Relaxed surfaces of CoFe3 (Fm-3m)

Miller indices refer to the conventional cell with roughly a = 5.7 Å. A slab's termination, or an adsorbate's site, needn't be the most stable one. Unless it was free, the lattice is the bulk crystal's, which may come from another functional.

A (210) slab (18 Co and 54 Fe atoms, net moment 183 μB), relaxed in r2SCAN:
72
Lattice="5.6765 0 0 0 12.693 0 0 0 25.5637" pbc="T T F"
Fe 1.414 1.913 7.183
Fe 4.263 1.913 7.183
Fe 2.838 12.68 7.624
Fe 0 6.593 7.722
Co 0 0.051 7.793
Co 2.838 6.372 7.843
Fe 1.401 4.502 8.321
Fe 4.275 4.502 8.321
Fe 1.378 10.796 8.333
Fe 4.298 10.796 8.333
Fe 2.838 8.829 8.8
Fe 0 2.57 8.968
Co 2.838 2.572 8.965
Co 0 8.884 8.997
Fe 1.431 0.637 9.617
Fe 4.245 0.637 9.617
Fe 1.413 6.997 9.628
Fe 4.264 6.997 9.628
Co 0 5.084 10.235
Fe 2.838 5.068 10.237
Fe 0 11.415 10.229
Co 2.838 11.405 10.201
Fe 1.418 3.177 10.895
Fe 4.258 3.177 10.895
Fe 1.432 9.512 10.853
Fe 4.244 9.512 10.853
Co 0 1.27 11.506
Fe 2.838 1.271 11.509
Fe 0 7.625 11.535
Co 2.838 7.622 11.525
Fe 1.421 5.719 12.149
Fe 4.256 5.719 12.149
Fe 1.421 12.049 12.138
Fe 4.256 12.049 12.138
Fe 0 3.808 12.782
Co 2.838 3.808 12.782
Co 0 10.154 12.782
Fe 2.838 10.154 12.782
Fe 1.421 1.897 13.415
Fe 4.256 1.897 13.415
Fe 1.421 8.259 13.426
Fe 4.256 8.259 13.426
Fe 0 12.684 14.029
Co 2.838 12.687 14.038
Co 0 6.346 14.058
Fe 2.838 6.345 14.054
Fe 1.418 4.439 14.669
Fe 4.258 4.439 14.669
Fe 1.432 10.797 14.71
Fe 4.244 10.797 14.71
Co 0 2.532 15.329
Fe 2.838 2.547 15.327
Fe 0 8.894 15.334
Co 2.838 8.904 15.363
Fe 1.413 0.619 15.935
Fe 4.264 0.619 15.935
Fe 1.431 6.979 15.946
Fe 4.245 6.979 15.946
Fe 0 5.046 16.595
Co 2.838 5.044 16.599
Co 0 11.425 16.567
Fe 2.838 11.48 16.764
Fe 1.401 3.113 17.243
Fe 4.275 3.113 17.243
Fe 1.378 9.513 17.231
Fe 4.298 9.513 17.231
Co 2.838 1.244 17.721
Fe 0 1.022 17.842
Co 0 7.565 17.771
Fe 2.838 7.629 17.939
Fe 1.414 5.703 18.381
Fe 4.263 5.703 18.381
